Relaxed structures from a DFT study of CH2CHCCH adsorbed on Mo/N-terminated β-Mo2N(001)

They can include metastable forms and reference structures, such as a clean host or a free molecule. Learned potentials proposed many of the starting structures, and made any amorphous part.

A slab (C4H4Mo72N36), relaxed in rev-vdW-DF2 with the first 72 atoms held:
116
Lattice="12.0037 0 0 -3.0009 9.0027 0 0 0 25" pbc="T T F"
Mo 1.511 1.5 6
Mo 7.512 1.5 6
Mo -1.49 4.501 6
Mo 4.511 4.501 6
Mo 1.51 7.502 6
Mo 7.512 7.502 6
N 0.01 0 6.094
N 6.012 0 6.094
N 3.011 3.001 6.094
N 9.013 3.001 6.094
N 0.01 6.002 6.094
N 6.012 6.002 6.094
Mo 4.511 1.5 6.188
Mo 10.513 1.5 6.188
Mo 1.511 4.501 6.188
Mo 7.512 4.501 6.188
Mo -1.49 7.502 6.188
Mo 4.511 7.502 6.188
Mo 3.011 0 7.997
Mo 9.013 0 7.997
Mo 0.01 3.001 7.997
Mo 6.012 3.001 7.997
Mo 3.011 6.002 7.997
Mo 9.013 6.002 7.997
N 1.511 1.5 8.091
N 7.512 1.5 8.091
N -1.49 4.501 8.091
N 4.511 4.501 8.091
N 1.51 7.502 8.091
N 7.512 7.502 8.091
Mo 0.01 0 8.185
Mo 6.012 0 8.185
Mo 3.011 3.001 8.185
Mo 9.013 3.001 8.185
Mo 0.01 6.002 8.185
Mo 6.012 6.002 8.185
Mo 4.511 1.5 9.993
Mo 10.513 1.5 9.993
Mo 1.511 4.501 9.993
Mo 7.512 4.501 9.993
Mo -1.49 7.502 9.993
Mo 4.511 7.502 9.993
N 3.011 0 10.088
N 9.013 0 10.088
N 0.01 3.001 10.088
N 6.012 3.001 10.088
N 3.011 6.002 10.088
N 9.013 6.002 10.088
Mo 1.511 1.5 10.182
Mo 7.512 1.5 10.182
Mo -1.49 4.501 10.182
Mo 4.511 4.501 10.182
Mo 1.51 7.502 10.182
Mo 7.512 7.502 10.182
Mo 0.01 0 11.99
Mo 6.012 0 11.99
Mo 3.011 3.001 11.99
Mo 9.013 3.001 11.99
Mo 0.01 6.002 11.99
Mo 6.012 6.002 11.99
N 4.511 1.5 12.084
N 10.513 1.5 12.084
N 1.511 4.501 12.084
N 7.512 4.501 12.084
N -1.49 7.502 12.084
N 4.511 7.502 12.084
Mo 3.011 0 12.178
Mo 9.013 0 12.178
Mo 0.01 3.001 12.178
Mo 6.012 3.001 12.178
Mo 3.011 6.002 12.178
Mo 9.013 6.002 12.178
Mo 4.513 4.523 13.999
N 6.007 0.01 14.054
N 3.02 3.006 14.053
N 9.025 2.988 14.071
N 0.008 5.999 14.052
N 6.019 6.019 14.051
N -2.971 8.999 14.066
Mo 4.454 1.428 14.228
Mo 1.54 1.512 14.185
Mo 7.538 1.505 14.182
Mo -1.484 4.483 14.152
Mo 7.551 4.542 14.225
Mo 1.487 7.52 14.15
Mo 7.504 7.481 14.189
Mo -1.422 7.556 14.234
Mo 10.521 1.485 14.263
Mo 1.505 4.477 14.262
Mo 4.526 7.522 14.25
Mo 2.994 6.018 15.94
Mo 0.029 2.985 15.999
N 4.436 4.59 16.044
Mo 0.057 5.999 16.045
Mo -0.004 8.98 15.994
Mo 3.031 8.958 16.041
Mo 6.008 8.999 16.011
Mo 3.054 2.938 16.071
Mo 5.945 2.994 16.078
Mo 8.91 3.064 16.11
Mo 8.971 5.908 16.078
Mo 6.104 5.954 16.121
Mo 9.001 8.987 16.056
N 7.51 1.46 16.331
N -1.396 4.468 16.279
N 1.495 7.532 16.347
N 1.511 1.466 16.365
N 7.527 7.527 16.364
C 6.739 4.523 17.619
C 8.187 4.607 17.564
C 4.74 2.929 18.111
H 3.904 3.662 18.183
C 6.094 3.417 18.267
H 8.812 4.376 18.455
H 4.543 2 18.654
H 6.761 2.744 18.827

A slab (C4H4Mo72N36), relaxed in rev-vdW-DF2 with the first 72 atoms held:
116
Lattice="12.0037 0 0 -3.0009 9.0027 0 0 0 25" pbc="T T F"
Mo 1.511 1.5 6
Mo 7.512 1.5 6
Mo -1.49 4.501 6
Mo 4.511 4.501 6
Mo 1.51 7.502 6
Mo 7.512 7.502 6
N 0.01 0 6.094
N 6.012 0 6.094
N 3.011 3.001 6.094
N 9.013 3.001 6.094
N 0.01 6.002 6.094
N 6.012 6.002 6.094
Mo 4.511 1.5 6.188
Mo 10.513 1.5 6.188
Mo 1.511 4.501 6.188
Mo 7.512 4.501 6.188
Mo -1.49 7.502 6.188
Mo 4.511 7.502 6.188
Mo 3.011 0 7.997
Mo 9.013 0 7.997
Mo 0.01 3.001 7.997
Mo 6.012 3.001 7.997
Mo 3.011 6.002 7.997
Mo 9.013 6.002 7.997
N 1.511 1.5 8.091
N 7.512 1.5 8.091
N -1.49 4.501 8.091
N 4.511 4.501 8.091
N 1.51 7.502 8.091
N 7.512 7.502 8.091
Mo 0.01 0 8.185
Mo 6.012 0 8.185
Mo 3.011 3.001 8.185
Mo 9.013 3.001 8.185
Mo 0.01 6.002 8.185
Mo 6.012 6.002 8.185
Mo 4.511 1.5 9.993
Mo 10.513 1.5 9.993
Mo 1.511 4.501 9.993
Mo 7.512 4.501 9.993
Mo -1.49 7.502 9.993
Mo 4.511 7.502 9.993
N 3.011 0 10.088
N 9.013 0 10.088
N 0.01 3.001 10.088
N 6.012 3.001 10.088
N 3.011 6.002 10.088
N 9.013 6.002 10.088
Mo 1.511 1.5 10.182
Mo 7.512 1.5 10.182
Mo -1.49 4.501 10.182
Mo 4.511 4.501 10.182
Mo 1.51 7.502 10.182
Mo 7.512 7.502 10.182
Mo 0.01 0 11.99
Mo 6.012 0 11.99
Mo 3.011 3.001 11.99
Mo 9.013 3.001 11.99
Mo 0.01 6.002 11.99
Mo 6.012 6.002 11.99
N 4.511 1.5 12.084
N 10.513 1.5 12.084
N 1.511 4.501 12.084
N 7.512 4.501 12.084
N -1.49 7.502 12.084
N 4.511 7.502 12.084
Mo 3.011 0 12.178
Mo 9.013 0 12.178
Mo 0.01 3.001 12.178
Mo 6.012 3.001 12.178
Mo 3.011 6.002 12.178
Mo 9.013 6.002 12.178
Mo 7.514 7.524 13.998
N 0.017 0.017 14.052
Mo 7.487 1.518 14.15
N 3.03 2.998 14.066
N 9.008 3.011 14.054
N 0.022 5.989 14.071
N 6.021 6.008 14.053
N 3.009 9 14.052
Mo 1.502 1.479 14.189
Mo 4.579 1.553 14.235
Mo 7.455 4.429 14.228
Mo -1.465 4.506 14.182
Mo 4.541 4.513 14.185
Mo -1.451 7.543 14.225
Mo 1.517 7.484 14.152
Mo 10.528 1.52 14.25
Mo 1.518 4.486 14.264
Mo 4.505 7.477 14.262
Mo 8.995 0.016 15.94
Mo 0.006 2.997 16.011
Mo 5.997 2.978 15.993
Mo 9.033 2.956 16.041
Mo 3.03 5.986 15.999
N 7.435 7.59 16.044
Mo 3.058 8.999 16.045
Mo 2.998 2.984 16.056
Mo 6.056 5.938 16.072
Mo 8.945 5.993 16.077
Mo -0.094 6.063 16.11
Mo -0.032 8.908 16.079
Mo -2.899 8.953 16.121
N 7.496 1.53 16.347
N 10.51 4.46 16.332
N 1.604 7.468 16.279
N 1.524 1.524 16.364
N 4.512 4.466 16.364
C -2.268 7.521 17.618
C -0.819 7.606 17.564
C 7.737 5.926 18.108
H 6.898 6.657 18.183
C 9.09 6.416 18.266
H -0.194 7.377 18.455
H 7.542 4.996 18.649
H 9.755 5.744 18.83

A slab (C4H4Mo72N36), relaxed in rev-vdW-DF2 with the first 72 atoms held:
116
Lattice="12.0037 0 0 -3.0009 9.0027 0 0 0 25" pbc="T T F"
Mo 1.511 1.5 6
Mo 7.512 1.5 6
Mo -1.49 4.501 6
Mo 4.511 4.501 6
Mo 1.51 7.502 6
Mo 7.512 7.502 6
N 0.01 0 6.094
N 6.012 0 6.094
N 3.011 3.001 6.094
N 9.013 3.001 6.094
N 0.01 6.002 6.094
N 6.012 6.002 6.094
Mo 4.511 1.5 6.189
Mo 10.513 1.5 6.189
Mo 1.511 4.501 6.189
Mo 7.512 4.501 6.189
Mo -1.49 7.502 6.189
Mo 4.511 7.502 6.189
Mo 3.011 0 7.997
Mo 9.013 0 7.997
Mo 0.01 3.001 7.997
Mo 6.012 3.001 7.997
Mo 3.011 6.002 7.997
Mo 9.013 6.002 7.997
N 1.511 1.5 8.091
N 7.512 1.5 8.091
N -1.49 4.501 8.091
N 4.511 4.501 8.091
N 1.51 7.502 8.091
N 7.512 7.502 8.091
Mo 0.01 0 8.185
Mo 6.012 0 8.185
Mo 3.011 3.001 8.185
Mo 9.013 3.001 8.185
Mo 0.01 6.002 8.185
Mo 6.012 6.002 8.185
Mo 4.511 1.5 9.993
Mo 10.513 1.5 9.993
Mo 1.511 4.501 9.993
Mo 7.512 4.501 9.993
Mo -1.49 7.502 9.993
Mo 4.511 7.502 9.993
N 3.011 0 10.088
N 9.013 0 10.088
N 0.01 3.001 10.088
N 6.012 3.001 10.088
N 3.011 6.002 10.088
N 9.013 6.002 10.088
Mo 1.511 1.5 10.182
Mo 7.512 1.5 10.182
Mo -1.49 4.501 10.182
Mo 4.511 4.501 10.182
Mo 1.51 7.502 10.182
Mo 7.512 7.502 10.182
Mo 0.01 0 11.99
Mo 6.012 0 11.99
Mo 3.011 3.001 11.99
Mo 9.013 3.001 11.99
Mo 0.01 6.002 11.99
Mo 6.012 6.002 11.99
N 4.511 1.5 12.084
N 10.513 1.5 12.084
N 1.511 4.501 12.084
N 7.512 4.501 12.084
N -1.49 7.502 12.084
N 4.511 7.502 12.084
Mo 3.011 0 12.178
Mo 9.013 0 12.178
Mo 0.01 3.001 12.178
Mo 6.012 3.001 12.178
Mo 3.011 6.002 12.178
Mo 9.013 6.002 12.178
N 0.017 0.002 14.042
N 6.023 5.994 14.039
N 6.006 0.008 14.063
N 2.997 3.022 14.063
N 9.032 2.988 14.058
N 0.011 6.005 14.058
Mo 7.501 7.517 14.051
Mo 1.478 1.521 14.161
Mo 4.504 1.533 14.243
Mo 7.478 1.5 14.165
Mo 10.558 1.529 14.245
Mo -1.494 4.511 14.181
Mo 1.456 4.458 14.238
Mo 4.531 4.537 14.187
Mo 7.518 4.454 14.246
Mo 1.507 7.52 14.15
Mo 4.52 7.499 14.233
Mo -1.486 7.495 14.264
Mo 0.081 0.038 16.042
Mo 2.991 0.023 15.977
Mo 0.007 3.012 15.995
Mo 6.001 2.971 15.999
Mo 9.034 2.954 16.046
Mo 8.96 5.966 16
Mo 3.026 3 16.056
Mo 6.05 5.945 16.148
Mo -0.005 5.982 16.053
Mo 3.067 6.115 16.077
N 7.586 7.55 16.102
Mo 5.952 8.866 16.075
Mo 3.076 8.968 16.104
N 7.511 1.522 16.33
N 4.498 4.475 16.33
N 1.408 7.535 16.275
N 1.52 1.553 16.361
N 10.505 4.477 16.355
C 5.267 7.498 17.637
C 3.821 7.57 17.551
C 7.186 5.869 18.204
H 8.065 6.547 18.192
C 5.869 6.419 18.355
H 3.184 7.509 18.458
H 7.367 4.939 18.749
H 5.164 5.777 18.907

A slab (C4H4Mo72N36), relaxed in rev-vdW-DF2 with the first 72 atoms held:
116
Lattice="12.0037 0 0 -3.0009 9.0027 0 0 0 25" pbc="T T F"
Mo 1.511 1.5 6
Mo 7.512 1.5 6
Mo -1.49 4.501 6
Mo 4.511 4.501 6
Mo 1.51 7.502 6
Mo 7.512 7.502 6
N 0.01 0 6.094
N 6.012 0 6.094
N 3.011 3.001 6.094
N 9.013 3.001 6.094
N 0.01 6.002 6.094
N 6.012 6.002 6.094
Mo 4.511 1.5 6.189
Mo 10.513 1.5 6.189
Mo 1.511 4.501 6.189
Mo 7.512 4.501 6.189
Mo -1.49 7.502 6.189
Mo 4.511 7.502 6.189
Mo 3.011 0 7.997
Mo 9.013 0 7.997
Mo 0.01 3.001 7.997
Mo 6.012 3.001 7.997
Mo 3.011 6.002 7.997
Mo 9.013 6.002 7.997
N 1.511 1.5 8.091
N 7.512 1.5 8.091
N -1.49 4.501 8.091
N 4.511 4.501 8.091
N 1.51 7.502 8.091
N 7.512 7.502 8.091
Mo 0.01 0 8.185
Mo 6.012 0 8.185
Mo 3.011 3.001 8.185
Mo 9.013 3.001 8.185
Mo 0.01 6.002 8.185
Mo 6.012 6.002 8.185
Mo 4.511 1.5 9.993
Mo 10.513 1.5 9.993
Mo 1.511 4.501 9.993
Mo 7.512 4.501 9.993
Mo -1.49 7.502 9.993
Mo 4.511 7.502 9.993
N 3.011 0 10.088
N 9.013 0 10.088
N 0.01 3.001 10.088
N 6.012 3.001 10.088
N 3.011 6.002 10.088
N 9.013 6.002 10.088
Mo 1.511 1.5 10.182
Mo 7.512 1.5 10.182
Mo -1.49 4.501 10.182
Mo 4.511 4.501 10.182
Mo 1.51 7.502 10.182
Mo 7.512 7.502 10.182
Mo 0.01 0 11.99
Mo 6.012 0 11.99
Mo 3.011 3.001 11.99
Mo 9.013 3.001 11.99
Mo 0.01 6.002 11.99
Mo 6.012 6.002 11.99
N 4.511 1.5 12.084
N 10.513 1.5 12.084
N 1.511 4.501 12.084
N 7.512 4.501 12.084
N -1.49 7.502 12.084
N 4.511 7.502 12.084
Mo 3.011 0 12.178
Mo 9.013 0 12.178
Mo 0.01 3.001 12.178
Mo 6.012 3.001 12.178
Mo 3.011 6.002 12.178
Mo 9.013 6.002 12.178
N 3.003 2.999 14.042
Mo 4.522 4.486 14.047
N 6 6.01 14.04
N 5.993 0.014 14.059
N 9.018 2.993 14.063
N 0.009 5.999 14.058
N -2.978 8.982 14.064
Mo 1.542 1.481 14.162
Mo 4.467 1.472 14.245
Mo 7.547 1.501 14.166
Mo 10.52 1.468 14.243
Mo -1.487 4.485 14.15
Mo 7.503 4.505 14.233
Mo -1.436 7.545 14.238
Mo 1.513 7.494 14.181
Mo 7.491 7.467 14.189
Mo 4.506 7.551 14.246
Mo 1.506 4.509 14.264
Mo 5.991 0.048 16.046
Mo 9.023 0.032 16
Mo 0.03 2.979 15.976
Mo 2.94 2.963 16.042
Mo 3.064 6.037 15.999
Mo 0.012 8.992 15.996
Mo 12 0.002 16.057
Mo 8.948 3.036 16.105
Mo 6.07 3.139 16.073
N 4.439 4.455 16.098
Mo 8.958 5.89 16.077
Mo 0.028 6.021 16.053
Mo 5.977 6.061 16.148
N 7.514 1.48 16.331
N -1.387 4.469 16.275
N 7.528 7.53 16.333
N 1.501 1.449 16.361
N 1.52 7.528 16.355
C 8.203 4.432 17.551
C 6.756 4.505 17.637
H 3.96 5.457 18.189
C 4.839 6.135 18.206
C 6.156 5.585 18.355
H 8.839 4.5 18.459
H 4.655 7.063 18.75
H 6.86 6.226 18.908
